Relaxed crystal structures

La4As3 (I-43d), relaxed in r2SCAN+rVV10:
{"group": "I-43d", "cell": {"a": 9.179}, "sites": [["La", "16c", 0.0678, 0.0678, 0.0678], ["As", "12a", 0.375, 0, 0.25]]}

La4Sb3 (I-43d), relaxed in r2SCAN+rVV10:
{"group": "I-43d", "cell": {"a": 9.676}, "sites": [["La", "16c", 0.0708, 0.0708, 0.0708], ["Sb", "12a", 0.375, 0, 0.25]]}

La3ScSb3 (I4/mmm), relaxed in r2SCAN+rVV10:
{"group": "I4/mmm", "cell": {"a": 4.585, "c": 43.248}, "sites": [["Sc", "4c", 0, 0.5, 0], ["Sb", "4e", 0, 0, 0.0488], ["La", "4e", 0, 0, 0.1376], ["Sb", "4e", 0, 0, 0.2116], ["La", "4e", 0, 0, 0.2868], ["Sb", "4e", 0, 0, 0.3623], ["La", "4e", 0, 0, 0.4347]]}

La7Sn2Sb5 (I4/mmm), relaxed in r2SCAN+rVV10:
{"group": "I4/mmm", "cell": {"a": 4.621, "c": 45.764}, "sites": [["Sb", "2a", 0, 0, 0], ["La", "4e", 0, 0, 0.0709], ["Sn", "4e", 0, 0, 0.1429], ["La", "4e", 0, 0, 0.2149], ["Sb", "4e", 0, 0, 0.2858], ["La", "4e", 0, 0, 0.3573], ["Sb", "4e", 0, 0, 0.4287], ["La", "2b", 0, 0, 0.5]]}

La3Si2As2 (R-3m), relaxed in r2SCAN+rVV10:
{"group": "R-3m", "cell": {"a": 4.232, "c": 35.098}, "sites": [["La", "3a", 0, 0, 0], ["La", "6c", 0, 0, 0.4369], ["As", "6c", 0, 0, 0.2814], ["Si", "6c", 0, 0, 0.1621]]}

La7Ge2As5 (Cmmm), relaxed in r2SCAN+rVV10:
{"group": "Cmmm", "cell": {"a": 4.274, "b": 42.839, "c": 4.425}, "sites": [["La", "2a", 0, 0, 0], ["As", "2c", 0.5, 0, 0.5], ["As", "4i", 0, 0.0726, 0], ["La", "4i", 0, 0.1423, 0], ["Ge", "4i", 0, 0.2293, 0], ["La", "4j", 0, 0.4288, 0.5], ["As", "4j", 0, 0.356, 0.5], ["La", "4j", 0, 0.287, 0.5]]}
